Relaxed structures from a DFT study of these cases:
- dicarbonyl(cyclopentadienyl)(ethyl)ruthenium adsorbed on a full inhibitor layer of acetic acid (bound by AcOH + OH* → C2H3O2* + H2O; 0.7 per nm²) on methylated amorphous SiO2 (a model of SiOCH), with 2.8 Si-CH3 and 1.4 OH per nm²
- the reaction O-H* + RuCpEt(CO)2 → O-RuEt(CO)2* + CpH (RuCpEt(CO)2 = dicarbonyl(cyclopentadienyl)(ethyl)ruthenium) at a full inhibitor layer of acetic acid (bound by AcOH + OH* → C2H3O2* + H2O; 0.7 per nm²) on methylated amorphous SiO2 (a model of SiOCH), with 2.8 Si-CH3 and 1.4 OH per nm²
- the reaction RuCpEt(CO)2 → Ru(C5H5)Et(CO)* + CO (RuCpEt(CO)2 = dicarbonyl(cyclopentadienyl)(ethyl)ruthenium) at a full inhibitor layer of acetic acid (bound by AcOH + OH* → C2H3O2* + H2O; 0.7 per nm²) on methylated amorphous SiO2 (a model of SiOCH), with 2.8 Si-CH3 and 1.4 OH per nm²
- the reaction O-H* + RuCpEt(CO)2 → O-Ru(C5H5)(CO)2* + C2H6 (RuCpEt(CO)2 = dicarbonyl(cyclopentadienyl)(ethyl)ruthenium) at a full inhibitor layer of acetic acid (bound by AcOH + OH* → C2H3O2* + H2O; 0.7 per nm²) on methylated amorphous SiO2 (a model of SiOCH), with 2.8 Si-CH3 and 1.4 OH per nm²
- the reaction [C2H3O2]* + RuCpEt(CO)2 → [C2H3O2]Ru(C5H5)Et(CO)* + CO (RuCpEt(CO)2 = dicarbonyl(cyclopentadienyl)(ethyl)ruthenium) at a full inhibitor layer of acetic acid (bound by AcOH + OH* → C2H3O2* + H2O; 0.7 per nm²) on methylated amorphous SiO2 (a model of SiOCH), with 2.8 Si-CH3 and 1.4 OH per nm²

They can include metastable forms and reference structures, such as a clean host or a free molecule. Learned potentials proposed many of the starting structures, and made any amorphous part.

A slab (C15H32O59RuSi29), relaxed in r2SCAN+rVV10 with the first 34 atoms held:
136
Lattice="12.0481 0 0 -0.1842 12.0409 0 0 0 30" pbc="T T F"
H 6.495 8.504 6
H 1.397 2.37 6.221
H 5.891 4.253 6.189
H 11.44 11.547 6.236
O 0.269 11.591 6.618
O 0.771 2.226 6.933
O 8.161 3.645 7.092
H 10.633 4.226 7.212
Si 6.606 3.958 7.436
Si 6.571 8.685 7.449
Si 0.771 0.764 7.654
O 7.192 10.182 7.744
H 2.94 4.14 7.884
Si 9.444 3.98 8.027
O 5.941 2.668 8.148
O 7.549 7.546 8.092
O 5.076 8.57 8.086
O 2.237 0.405 8.21
O 6.488 5.182 8.481
O 9.145 0.083 8.704
O 11.695 0.874 8.784
O 9.067 5.368 8.81
O 3.884 10.753 8.875
O 9.703 2.679 8.951
Si 7.654 6.183 8.968
Si 7.948 10.878 9.001
Si 3.326 0.06 9.346
Si 10.2 1.178 9.301
Si 4.285 9.267 9.312
O 8.806 9.659 9.647
O 2.968 8.441 9.835
O 6.863 11.426 10.101
O 5.329 9.28 10.562
O 2.308 11.819 10.685
Si 3.011 4.297 9.331
O 3.002 5.892 9.465
O 4.474 1.164 9.66
Si 5.363 2.516 9.667
O 4.381 3.747 9.989
O 1.801 3.595 10.154
O 7.306 6.461 10.516
Si 2.849 7.022 10.578
O 6.539 2.633 10.8
O 10.322 1.089 10.905
Si 9.204 9.483 11.215
O 1.41 6.793 11.295
O 10.678 10.025 11.505
O 11.731 3.258 11.553
O 4.141 7.025 11.573
Si 1.305 3.309 11.673
O 9.02 7.968 11.716
Si 7.09 11.465 11.713
Si 10.469 2.333 11.929
O 9.04 3.153 11.881
Si 7.677 7.09 11.95
Si 4.971 8.394 11.916
Si 7.572 2.413 12.03
Si 2.005 0.287 12.139
O 7.926 0.848 12.057
O 8.177 10.355 12.097
O 1.971 1.923 12.218
O 0.311 11.825 12.31
O 6.412 7.961 12.515
O 1.691 4.572 12.646
O 5.86 11.26 12.739
Si 1.161 6.118 12.756
Si 11.446 10.607 12.802
O 3.981 9.227 12.878
O 8.011 5.96 13.029
O 2.756 11.589 13.232
O 0.279 9.355 13.311
O 10.76 1.813 13.423
O 11.7 6.121 13.359
O 7.047 2.76 13.526
H 9.201 3.884 13.731
O 1.932 7.164 13.749
O 10.413 11.24 13.911
Si 3.351 10.267 13.955
Si 1.139 8.47 14.363
Si 5.961 11.236 14.403
Si 10.271 0.694 14.475
O 9.157 4.264 14.619
Si 8.5 5.764 14.572
H 7.035 9.107 14.724
H 8.272 10.356 14.69
O 8.728 0.992 14.791
O 6.19 0.726 14.916
Si 7.344 1.863 14.893
Si 11.304 6.469 14.939
O 2.278 9.48 14.897
O 4.53 10.7 14.949
O 9.713 6.791 14.964
C 7.271 10.124 15.042
O 1.06 0.438 15.328
H 6.211 5.493 15.392
O 0.066 7.836 15.396
H 11.396 4.153 15.741
C 7.094 6.044 15.717
H 6.843 7.107 15.733
O 11.009 0.963 15.927
H 0.875 5.014 16.039
C 11.833 5.101 16.052
H 7.265 10.153 16.134
C 0.293 0.877 16.15
C 7.205 2.77 16.48
H 6.303 3.383 16.506
H 4.567 0.688 16.61
H 8.068 3.395 16.688
H 7.335 5.751 16.739
H 11.53 5.305 17.082
H 3.014 10.518 17.201
H 7.124 2.016 17.266
H 5.302 9.275 17.266
C 0.652 1.397 17.503
C 4.196 0.422 17.587
H 0.331 2.437 17.578
H 1.72 1.315 17.671
C 3.272 11.298 17.9
O 8.038 11.805 18.195
H 0.101 0.84 18.263
H 6.597 7.394 18.319
H 7.563 8.865 18.296
C 5.411 9.201 18.351
C 6.963 11.552 18.536
C 6.657 8.415 18.71
H 4.522 8.695 18.738
C 4.337 1.191 18.789
H 4.847 2.138 18.881
Ru 5.231 11.217 19.083
C 2.966 11.32 19.29
C 3.696 0.487 19.833
H 6.798 8.338 19.79
H 2.4 10.578 19.831
C 5.844 10.649 20.731
H 3.634 0.798 20.864
O 6.193 10.328 21.782

A slab (C15H32O59RuSi29), relaxed in r2SCAN+rVV10 with the first 34 atoms held:
136
Lattice="12.0481 0 0 -0.1842 12.0409 0 0 0 30" pbc="T T F"
H 6.495 8.504 6
H 1.397 2.37 6.221
H 5.891 4.253 6.189
H 11.44 11.547 6.236
O 0.269 11.591 6.618
O 0.771 2.226 6.933
O 8.161 3.645 7.092
H 10.633 4.226 7.212
Si 6.606 3.958 7.436
Si 6.571 8.685 7.449
Si 0.771 0.764 7.654
O 7.192 10.182 7.744
H 2.94 4.14 7.884
Si 9.444 3.98 8.027
O 5.941 2.668 8.148
O 7.549 7.546 8.092
O 5.076 8.57 8.086
O 2.237 0.405 8.21
O 6.488 5.182 8.481
O 9.145 0.083 8.704
O 11.695 0.874 8.784
O 9.067 5.368 8.81
O 3.884 10.753 8.875
O 9.703 2.679 8.951
Si 7.654 6.183 8.968
Si 7.948 10.878 9.001
Si 3.326 0.06 9.346
Si 10.2 1.178 9.301
Si 4.285 9.267 9.312
O 8.806 9.659 9.647
O 2.968 8.441 9.835
O 6.863 11.426 10.101
O 5.329 9.28 10.562
O 2.308 11.819 10.685
Si 3.012 4.296 9.331
O 3.002 5.891 9.465
O 4.473 1.164 9.66
Si 5.364 2.515 9.667
O 4.383 3.747 9.989
O 1.802 3.593 10.153
O 7.307 6.458 10.517
Si 2.848 7.022 10.577
O 6.54 2.63 10.799
O 10.322 1.091 10.905
Si 9.201 9.482 11.217
O 1.407 6.792 11.29
O 11.729 3.262 11.548
O 10.674 10.026 11.509
O 4.138 7.025 11.574
Si 1.303 3.309 11.67
O 9.018 7.967 11.716
Si 7.088 11.467 11.713
Si 10.468 2.337 11.928
O 9.038 3.154 11.883
Si 4.97 8.394 11.915
Si 7.572 2.413 12.03
Si 7.677 7.087 11.951
Si 2.001 0.286 12.137
O 7.93 0.848 12.059
O 8.171 10.352 12.098
O 1.966 1.923 12.219
O 0.307 11.827 12.311
O 6.41 7.958 12.514
O 1.689 4.572 12.644
O 5.857 11.269 12.739
Si 1.158 6.119 12.752
Si 11.44 10.611 12.806
O 3.982 9.23 12.875
O 8.01 5.961 13.035
O 2.75 11.59 13.232
O 0.272 9.359 13.318
O 10.766 1.819 13.422
O 11.697 6.12 13.356
O 7.041 2.76 13.523
H 9.196 3.891 13.748
O 1.928 7.166 13.743
O 10.401 11.248 13.908
Si 3.349 10.269 13.953
Si 1.137 8.47 14.363
Si 5.958 11.238 14.403
Si 10.271 0.702 14.475
O 9.136 4.267 14.637
Si 8.491 5.772 14.583
H 7.072 9.117 14.625
O 8.733 1.014 14.8
H 8.276 10.392 14.761
O 6.196 0.725 14.924
Si 7.34 1.872 14.895
Si 11.303 6.466 14.937
O 2.281 9.475 14.895
O 4.526 10.706 14.946
O 9.714 6.792 14.965
C 7.262 10.112 15.032
O 1.039 0.27 15.379
H 6.204 5.522 15.411
O 0.069 7.831 15.398
H 11.397 4.147 15.735
C 7.088 6.079 15.724
H 6.837 7.141 15.709
O 11.021 0.963 15.922
H 0.876 5.01 16.03
C 11.834 5.095 16.047
H 7.183 10.058 16.12
C 0.288 0.771 16.178
C 7.182 2.785 16.477
H 6.295 3.42 16.478
H 4.607 0.72 16.703
H 8.053 3.392 16.708
H 7.321 5.82 16.757
H 11.532 5.297 17.077
H 3.106 10.477 17.118
H 7.061 2.035 17.261
C 0.654 1.271 17.537
H 0.518 2.355 17.556
C 4.272 0.353 17.66
H 1.684 1.021 17.768
C 3.395 11.182 17.882
O 8.176 11.844 18.156
H 12.022 0.853 18.28
O 6.025 8.167 18.35
C 7.112 11.531 18.473
C 5.798 9.271 18.596
C 4.457 0.992 18.932
Ru 5.4 11.036 18.96
H 4.943 1.94 19.102
C 3.142 11.061 19.287
H 2.615 10.254 19.771
C 3.861 0.172 19.922
H 7.184 10.34 20.907
H 3.855 0.37 20.983
C 6.166 10.727 20.952
H 5.247 8.799 21.366
H 6.223 11.723 21.398
C 5.301 9.803 21.793
H 4.276 10.167 21.892
H 5.707 9.703 22.807

A slab (C15H32O59RuSi29), relaxed in r2SCAN+rVV10 with the first 34 atoms held:
136
Lattice="12.0481 0 0 -0.1842 12.0409 0 0 0 30" pbc="T T F"
H 6.495 8.504 6
H 1.397 2.37 6.221
H 5.891 4.253 6.189
H 11.44 11.547 6.235
O 0.269 11.591 6.618
O 0.771 2.226 6.933
O 8.161 3.645 7.092
H 10.633 4.226 7.212
Si 6.606 3.958 7.436
Si 6.571 8.685 7.449
Si 0.771 0.764 7.654
O 7.192 10.182 7.744
H 2.94 4.14 7.884
Si 9.444 3.98 8.027
O 5.941 2.668 8.148
O 7.549 7.546 8.092
O 5.076 8.57 8.086
O 2.237 0.405 8.21
O 6.488 5.182 8.481
O 9.145 0.083 8.704
O 11.695 0.874 8.784
O 9.067 5.368 8.81
O 3.884 10.753 8.875
O 9.703 2.679 8.951
Si 7.654 6.183 8.968
Si 7.948 10.878 9.001
Si 3.326 0.06 9.346
Si 10.2 1.178 9.301
Si 4.285 9.267 9.312
O 8.806 9.659 9.647
O 2.968 8.441 9.835
O 6.863 11.426 10.101
O 5.329 9.28 10.562
O 2.308 11.819 10.685
Si 3.009 4.296 9.331
O 2.998 5.891 9.466
O 4.474 1.164 9.66
Si 5.364 2.516 9.667
O 4.381 3.747 9.989
O 1.799 3.592 10.153
O 7.308 6.458 10.518
Si 2.847 7.022 10.578
O 6.537 2.634 10.803
O 10.321 1.091 10.905
Si 9.203 9.481 11.215
O 1.408 6.794 11.295
O 10.678 10.021 11.505
O 11.728 3.259 11.554
O 4.14 7.023 11.571
Si 1.302 3.308 11.672
O 9.017 7.967 11.718
Si 7.089 11.467 11.712
Si 10.466 2.334 11.931
O 9.038 3.154 11.886
Si 4.97 8.393 11.914
Si 7.57 2.414 12.034
Si 7.675 7.088 11.953
Si 2.002 0.286 12.137
O 7.928 0.849 12.057
O 8.176 10.356 12.095
O 1.966 1.922 12.219
O 0.308 11.824 12.309
O 6.409 7.961 12.515
O 1.688 4.571 12.645
O 5.857 11.269 12.736
Si 1.159 6.118 12.755
Si 11.446 10.605 12.802
O 3.978 9.228 12.871
O 8.005 5.965 13.041
O 2.751 11.59 13.232
O 0.281 9.355 13.311
O 10.761 1.811 13.424
O 11.698 6.121 13.36
O 7.045 2.758 13.531
H 9.194 3.89 13.742
O 1.931 7.162 13.748
Si 3.35 10.267 13.949
O 10.408 11.238 13.906
Si 1.14 8.468 14.362
Si 5.961 11.24 14.399
Si 10.269 0.69 14.474
O 9.148 4.269 14.631
Si 8.495 5.77 14.584
H 8.272 10.361 14.633
H 7.039 9.112 14.722
O 8.727 0.992 14.792
O 6.186 0.726 14.926
Si 7.342 1.862 14.899
Si 11.304 6.469 14.941
O 2.283 9.475 14.895
O 4.53 10.701 14.941
O 9.714 6.794 14.969
C 7.284 10.133 15.02
O 1.043 0.325 15.368
H 6.221 5.472 15.434
O 0.068 7.835 15.398
H 11.402 4.151 15.742
C 7.092 6.056 15.735
H 6.812 7.111 15.715
O 11.009 0.95 15.927
H 0.877 5.019 16.042
C 11.835 5.101 16.054
H 7.313 10.173 16.11
C 0.281 0.793 16.178
C 7.215 2.753 16.496
H 6.296 3.338 16.553
H 4.51 0.53 16.742
H 8.064 3.4 16.694
H 7.343 5.805 16.766
H 5.225 9.211 16.843
H 11.53 5.303 17.083
H 2.873 10.36 17.091
H 7.174 1.985 17.273
C 0.634 1.276 17.546
H 0.384 2.336 17.621
H 4.527 6.946 17.649
C 4.145 0.162 17.688
H 1.689 1.121 17.744
C 5.383 8.919 17.882
C 3.176 11.038 17.874
H 6.406 8.551 17.972
H 3.363 8.155 18.179
H 0.024 0.753 18.284
C 4.401 7.832 18.285
O 7.966 11.546 18.322
C 6.89 11.213 18.582
C 4.333 0.773 18.972
Ru 5.153 10.752 19.001
H 4.886 1.679 19.168
H 4.54 7.513 19.32
C 2.891 10.904 19.259
H 2.303 10.124 19.717
C 3.494 12.015 19.937
C 5.747 9.813 20.477
H 3.643 0.161 20.999
O 6.106 9.23 21.405

A slab (C15H32O59RuSi29), relaxed in r2SCAN+rVV10 with the first 34 atoms held:
136
Lattice="12.0481 0 0 -0.1842 12.0409 0 0 0 30" pbc="T T F"
H 6.495 8.504 6
H 1.397 2.37 6.221
H 5.891 4.253 6.189
H 11.44 11.547 6.235
O 0.269 11.591 6.618
O 0.771 2.226 6.933
O 8.161 3.645 7.092
H 10.633 4.226 7.212
Si 6.606 3.958 7.436
Si 6.571 8.685 7.449
Si 0.771 0.764 7.654
O 7.192 10.182 7.744
H 2.94 4.14 7.884
Si 9.444 3.98 8.027
O 5.941 2.668 8.148
O 7.549 7.546 8.092
O 5.076 8.57 8.086
O 2.237 0.405 8.21
O 6.488 5.182 8.481
O 9.145 0.083 8.704
O 11.695 0.874 8.784
O 9.067 5.368 8.81
O 3.884 10.753 8.875
O 9.703 2.679 8.951
Si 7.654 6.183 8.968
Si 7.948 10.878 9.001
Si 3.326 0.06 9.346
Si 10.2 1.178 9.301
Si 4.285 9.267 9.312
O 8.806 9.659 9.647
O 2.968 8.441 9.835
O 6.863 11.426 10.101
O 5.329 9.28 10.562
O 2.308 11.819 10.685
Si 3.026 4.283 9.321
O 3.052 5.881 9.444
O 4.476 1.159 9.66
Si 5.366 2.511 9.659
O 4.385 3.737 9.997
O 1.813 3.554 10.115
Si 2.862 7.012 10.546
O 7.325 6.369 10.55
O 6.554 2.645 10.759
O 10.355 1.103 10.904
O 1.396 6.756 11.197
Si 9.175 9.472 11.214
O 10.654 9.982 11.537
Si 1.335 3.28 11.64
O 11.764 3.278 11.554
O 4.12 7.036 11.584
O 9.001 7.943 11.639
O 9.068 3.2 11.735
Si 7.089 11.502 11.726
Si 10.471 2.382 11.899
Si 4.987 8.39 11.921
O 7.941 0.89 12.025
Si 7.626 2.472 11.956
Si 7.704 7.032 11.977
Si 1.959 0.253 12.127
O 8.145 10.351 12.101
O 1.951 1.888 12.217
O 0.272 11.777 12.291
O 6.417 7.915 12.504
O 1.802 4.551 12.573
Si 1.19 6.069 12.649
Si 11.396 10.588 12.833
O 5.88 11.347 12.801
O 4.054 9.231 12.938
O 8.122 6.061 13.194
O 2.673 11.516 13.212
O 11.741 5.975 13.256
O 10.711 1.867 13.411
O 7.123 2.89 13.437
O 0.168 9.332 13.443
O 1.924 7.146 13.635
O 10.347 11.272 13.89
H 4.09 5.755 14.002
H 10.062 8.337 13.999
Si 3.302 10.242 13.973
H 8.439 8.989 14.078
Si 10.201 0.728 14.426
Si 1.093 8.366 14.365
H 5.777 5.587 14.452
Si 5.829 11.46 14.463
C 9.14 8.334 14.58
O 8.649 1.006 14.723
Si 8.588 6.579 14.712
Si 7.337 1.997 14.8
O 6.061 0.991 14.874
C 4.78 5.798 14.857
Si 11.54 6.044 14.904
O 2.254 9.378 14.884
H 4.874 8.068 15.035
O 4.406 10.853 14.963
O 0.945 0.423 15.218
O 9.972 5.806 15.181
H 8.087 10.662 15.2
H 0.113 3.739 15.377
O 0.089 7.543 15.36
H 6.82 9.444 15.414
C 7.044 10.511 15.446
C 4.679 7.128 15.524
H 1.514 4.801 15.603
H 9.372 8.752 15.561
O 7.424 6.245 15.736
H 4.34 3.773 15.803
C 0.437 4.713 15.755
O 10.924 0.948 15.908
C 4.372 4.847 15.928
C 0.199 0.751 16.107
H 8.388 3.682 16.195
C 7.508 3.042 16.284
H 6.65 3.695 16.434
H 6.89 10.845 16.477
H 0.245 4.745 16.83
C 4.171 6.972 16.779
C 4.012 5.535 17.039
H 7.63 2.405 17.161
H 3.812 7.764 17.421
C 0.595 0.988 17.528
Ru 6.556 6.751 17.48
H 1.66 0.817 17.649
H 8.838 5.542 17.663
H 0.339 2.011 17.808
C 7.458 8.249 17.877
H 3.63 5.116 17.96
H 0.025 0.326 18.181
O 8.059 9.187 18.176
C 8.067 5.643 18.427
H 7.553 4.679 18.528
C 5.699 6.958 19.108
H 9.185 7.035 19.661
C 8.648 6.089 19.751
H 9.364 5.347 20.12
O 5.181 7.089 20.128
H 7.887 6.212 20.524

A slab (C10H26O59RuSi29), relaxed in r2SCAN+rVV10 with the first 34 atoms held:
125
Lattice="12.0481 0 0 -0.1842 12.0409 0 0 0 30" pbc="T T F"
H 6.495 8.504 6
H 1.397 2.37 6.221
H 5.891 4.253 6.189
H 11.44 11.547 6.235
O 0.269 11.591 6.618
O 0.771 2.226 6.933
O 8.161 3.645 7.092
H 10.633 4.226 7.212
Si 6.606 3.958 7.436
Si 6.571 8.685 7.449
Si 0.771 0.764 7.654
O 7.192 10.182 7.744
H 2.94 4.14 7.884
Si 9.444 3.98 8.027
O 5.941 2.668 8.148
O 7.549 7.546 8.092
O 5.076 8.57 8.086
O 2.237 0.405 8.21
O 6.488 5.182 8.481
O 9.145 0.083 8.704
O 11.695 0.874 8.784
O 9.067 5.368 8.81
O 3.884 10.753 8.875
O 9.703 2.679 8.951
Si 7.654 6.183 8.968
Si 7.948 10.878 9.001
Si 3.326 0.06 9.346
Si 10.2 1.178 9.301
Si 4.285 9.267 9.312
O 8.806 9.659 9.647
O 2.968 8.441 9.835
O 6.863 11.426 10.101
O 5.329 9.28 10.562
O 2.308 11.819 10.685
Si 3.029 4.284 9.324
O 3.04 5.88 9.455
O 4.475 1.16 9.659
Si 5.367 2.509 9.659
O 4.394 3.742 9.995
O 1.824 3.546 10.122
O 7.317 6.358 10.549
Si 2.861 7.015 10.557
O 6.557 2.624 10.759
O 10.357 1.102 10.905
O 1.4 6.761 11.223
Si 9.179 9.471 11.212
O 11.767 3.274 11.546
Si 1.338 3.276 11.646
O 4.125 7.04 11.584
O 9.005 7.935 11.609
O 10.652 9.981 11.557
O 9.069 3.198 11.728
Si 7.093 11.501 11.724
Si 10.473 2.384 11.896
Si 4.99 8.389 11.925
O 7.961 0.88 12.035
Si 7.632 2.46 11.954
Si 7.703 7.037 11.961
Si 1.965 0.248 12.13
O 8.138 10.339 12.098
O 1.956 1.883 12.224
O 0.272 11.784 12.291
O 6.431 7.927 12.495
O 1.789 4.546 12.584
Si 1.191 6.066 12.674
Si 11.398 10.602 12.847
O 5.882 11.361 12.8
O 4.077 9.226 12.96
O 8.132 6.085 13.193
O 2.677 11.497 13.208
O 11.738 5.975 13.287
O 10.71 1.885 13.415
O 7.128 2.874 13.433
O 0.186 9.356 13.46
O 1.921 7.145 13.661
H 10.157 8.343 13.873
O 10.341 11.295 13.895
H 8.573 9.08 13.977
Si 3.314 10.235 13.986
Si 10.216 0.752 14.443
Si 1.099 8.375 14.381
C 9.251 8.398 14.472
Si 5.833 11.462 14.458
Si 8.615 6.683 14.661
O 8.675 1.048 14.787
Si 7.343 2.02 14.817
O 6.1 0.975 14.909
Si 11.519 6.069 14.931
O 2.272 9.371 14.901
O 4.414 10.867 14.969
O 0.956 0.321 15.199
O 9.936 5.864 15.206
H 6.833 9.387 15.208
H 8.097 10.629 15.194
O 0.081 7.564 15.374
H 9.524 8.814 15.444
C 7.049 10.448 15.395
H 0.032 3.761 15.467
H 1.46 4.792 15.639
O 7.4 6.541 15.705
C 0.384 4.736 15.812
O 10.975 0.964 15.908
C 0.242 0.702 16.093
C 7.403 3.158 16.244
H 6.532 3.813 16.236
H 8.288 3.796 16.197
H 6.852 10.67 16.448
H 0.208 4.804 16.888
Ru 6.347 7.644 16.926
H 7.421 2.604 17.183
H 5.17 5.479 17.353
C 4.814 8.528 17.449
C 0.676 0.946 17.501
H 1.729 0.706 17.609
H 0.494 1.991 17.758
O 3.846 9.073 17.75
H 6.806 5.411 18.042
C 5.87 5.973 18.041
H 0.074 0.34 18.179
C 7.09 8.516 18.31
O 7.598 9.059 19.194
C 5.289 6.124 19.423
H 4.351 6.68 19.419
H 5.084 5.138 19.853
H 5.98 6.632 20.098

A slab (C15H32O59RuSi29), relaxed in r2SCAN+rVV10 with the first 34 atoms held:
136
Lattice="12.0481 0 0 -0.1842 12.0409 0 0 0 30" pbc="T T F"
H 6.495 8.504 6
H 1.397 2.37 6.221
H 5.891 4.253 6.189
H 11.44 11.547 6.235
O 0.269 11.591 6.618
O 0.771 2.226 6.933
O 8.161 3.645 7.092
H 10.633 4.226 7.212
Si 6.606 3.958 7.436
Si 6.571 8.685 7.449
Si 0.771 0.764 7.654
O 7.192 10.182 7.744
H 2.94 4.14 7.884
Si 9.444 3.98 8.027
O 5.941 2.668 8.148
O 7.549 7.546 8.092
O 5.076 8.57 8.086
O 2.237 0.405 8.21
O 6.488 5.182 8.481
O 9.145 0.083 8.704
O 11.695 0.874 8.784
O 9.067 5.368 8.81
O 3.884 10.753 8.875
O 9.703 2.679 8.951
Si 7.654 6.183 8.968
Si 7.948 10.878 9.001
Si 3.326 0.06 9.346
Si 10.2 1.178 9.301
Si 4.285 9.267 9.312
O 8.806 9.659 9.647
O 2.968 8.441 9.835
O 6.863 11.426 10.101
O 5.329 9.28 10.562
O 2.308 11.819 10.685
Si 3.029 4.281 9.317
O 3.081 5.88 9.424
O 4.48 1.155 9.66
Si 5.368 2.509 9.664
O 4.381 3.73 10.001
O 1.806 3.558 10.102
O 7.323 6.38 10.548
Si 2.873 7.004 10.528
O 6.544 2.65 10.78
O 10.345 1.102 10.905
O 1.399 6.737 11.152
Si 9.168 9.468 11.217
O 11.758 3.273 11.549
O 10.646 9.985 11.527
Si 1.329 3.278 11.628
O 4.122 7.031 11.577
O 9.058 3.195 11.749
O 8.994 7.943 11.661
Si 7.081 11.496 11.728
Si 10.463 2.38 11.901
Si 4.98 8.389 11.915
O 7.921 0.887 12.036
Si 7.615 2.471 11.981
Si 7.694 7.029 11.985
Si 1.952 0.254 12.123
O 8.142 10.35 12.103
O 1.947 1.887 12.206
O 0.264 11.778 12.286
O 6.405 7.914 12.509
O 1.806 4.548 12.553
Si 1.192 6.065 12.608
Si 11.386 10.59 12.824
O 5.871 11.323 12.8
O 4.036 9.231 12.923
O 8.08 6.036 13.191
O 11.738 5.975 13.195
O 2.657 11.517 13.216
O 10.708 1.861 13.411
O 0.15 9.332 13.434
O 7.124 2.885 13.472
O 1.913 7.159 13.582
O 10.345 11.265 13.893
Si 3.287 10.238 13.965
H 5.27 5.293 14.062
H 10.005 8.318 14.097
H 8.358 8.901 14.132
Si 1.075 8.355 14.336
Si 10.195 0.721 14.424
Si 5.819 11.437 14.463
C 9.065 8.263 14.647
O 8.64 0.98 14.708
Si 8.569 6.486 14.728
H 4.484 7.786 14.661
Si 7.33 1.969 14.827
Si 11.546 6.011 14.843
O 6.046 0.969 14.864
C 4.706 5.585 14.937
O 2.239 9.362 14.87
O 4.394 10.831 14.961
O 9.99 5.733 15.105
O 0.942 0.482 15.228
H 8.074 10.629 15.172
C 4.34 6.915 15.273
O 0.084 7.511 15.325
H 0.104 3.711 15.36
H 1.545 4.737 15.377
H 6.797 9.43 15.427
C 7.037 10.493 15.447
H 9.244 8.668 15.645
C 0.492 4.689 15.658
O 7.536 6.016 15.822
O 10.906 0.96 15.908
H 4.452 3.652 16.008
C 4.322 4.723 15.987
C 0.188 0.821 16.107
H 7.873 3.923 16.235
C 7.479 2.916 16.383
H 6.905 10.834 16.478
C 3.702 6.879 16.554
H 0.422 4.772 16.744
H 6.512 3.002 16.877
Ru 5.791 6.25 16.855
C 3.71 5.53 17.009
H 8.143 2.365 17.053
H 3.282 7.727 17.072
C 0.581 1.142 17.513
H 10.204 4.175 17.478
H 1.653 1.022 17.636
H 0.278 2.165 17.745
C 6.275 7.832 17.701
H 3.284 5.17 17.933
H 9.042 6.345 17.856
H 10.775 6.617 17.931
H 0.042 0.489 18.2
O 6.488 8.802 18.278
C 6.396 5.311 18.354
C 9.943 6.108 18.425
C 10.162 4.602 18.482
H 9.35 4.104 19.015
H 11.093 4.352 18.998
O 6.644 4.731 19.314
H 9.843 6.534 19.425

A slab (C13H26O59RuSi29), relaxed in r2SCAN+rVV10 with the first 34 atoms held:
128
Lattice="12.0481 0 0 -0.1842 12.0409 0 0 0 30" pbc="T T F"
H 6.495 8.504 6
H 1.397 2.37 6.221
H 5.891 4.253 6.189
H 11.44 11.547 6.235
O 0.269 11.591 6.618
O 0.771 2.226 6.933
O 8.161 3.645 7.092
H 10.633 4.226 7.212
Si 6.606 3.958 7.436
Si 6.571 8.685 7.449
Si 0.771 0.764 7.654
O 7.192 10.182 7.744
H 2.94 4.14 7.884
Si 9.444 3.98 8.027
O 5.941 2.668 8.148
O 7.549 7.546 8.092
O 5.076 8.57 8.086
O 2.237 0.405 8.21
O 6.488 5.182 8.481
O 9.145 0.083 8.704
O 11.695 0.874 8.784
O 9.067 5.368 8.81
O 3.884 10.753 8.875
O 9.703 2.679 8.951
Si 7.654 6.183 8.968
Si 7.948 10.878 9.001
Si 3.326 0.06 9.346
Si 10.2 1.178 9.301
Si 4.285 9.267 9.312
O 8.806 9.659 9.647
O 2.968 8.441 9.835
O 6.863 11.426 10.101
O 5.329 9.28 10.562
O 2.308 11.819 10.685
Si 3.026 4.282 9.318
O 3.064 5.88 9.43
O 4.478 1.157 9.66
Si 5.366 2.51 9.661
O 4.382 3.733 9.998
O 1.807 3.558 10.109
O 7.325 6.385 10.545
Si 2.871 7.007 10.536
O 6.547 2.644 10.77
O 10.349 1.103 10.906
O 1.404 6.748 11.18
Si 9.171 9.474 11.217
O 10.647 9.998 11.53
Si 1.332 3.281 11.635
O 11.76 3.275 11.555
O 4.127 7.028 11.576
O 9.059 3.196 11.735
O 9 7.949 11.662
Si 7.083 11.497 11.727
Si 10.463 2.384 11.901
Si 4.985 8.385 11.915
O 7.92 0.889 12.047
Si 7.616 2.474 11.972
Si 7.703 7.029 11.981
Si 1.956 0.254 12.125
O 8.143 10.351 12.104
O 1.949 1.888 12.21
O 0.271 11.778 12.302
O 6.411 7.91 12.511
O 1.81 4.548 12.565
Si 1.2 6.067 12.634
Si 11.378 10.598 12.835
O 5.87 11.314 12.794
O 4.036 9.226 12.921
O 8.118 6.026 13.166
O 11.747 5.971 13.224
O 2.676 11.525 13.212
O 10.696 1.874 13.417
O 0.129 9.331 13.449
O 7.125 2.903 13.456
O 1.918 7.158 13.617
O 10.324 11.283 13.888
Si 3.289 10.237 13.96
H 9.962 8.33 14.146
H 8.301 8.876 14.153
Si 1.069 8.363 14.35
Si 10.181 0.738 14.432
H 4.916 5.419 14.501
Si 5.817 11.448 14.454
O 8.635 1.026 14.749
Si 8.557 6.46 14.718
C 9.013 8.249 14.677
O 6.03 0.983 14.831
Si 7.305 1.996 14.814
H 4.842 8.075 14.83
Si 11.543 6.021 14.87
O 2.228 9.383 14.868
O 4.403 10.82 14.959
O 9.986 5.738 15.13
O 0.934 0.392 15.224
H 8.082 10.652 15.165
O 0.074 7.525 15.341
H 0.157 3.728 15.365
C 4.553 5.932 15.38
H 1.547 4.813 15.531
H 6.801 9.48 15.495
C 7.048 10.541 15.46
C 4.56 7.345 15.566
C 0.477 4.711 15.718
O 7.462 5.937 15.729
H 9.168 8.653 15.679
O 10.919 0.952 15.909
C 0.191 0.743 16.107
C 7.362 2.967 16.356
H 8.176 3.691 16.36
H 6.438 3.528 16.49
H 6.938 10.934 16.476
C 4.12 5.32 16.571
H 4.019 4.258 16.74
H 0.313 4.761 16.797
C 4.102 7.608 16.891
Ru 6.023 6.509 17.049
H 7.479 2.279 17.196
H 3.968 8.588 17.324
C 0.594 1.001 17.523
C 3.856 6.361 17.531
H 1.658 0.82 17.643
H 0.349 2.031 17.788
C 6.952 7.938 17.782
H 0.019 0.355 18.189
O 7.474 8.827 18.289
C 6.656 5.437 18.443
H 3.479 6.22 18.532
O 6.94 4.788 19.346
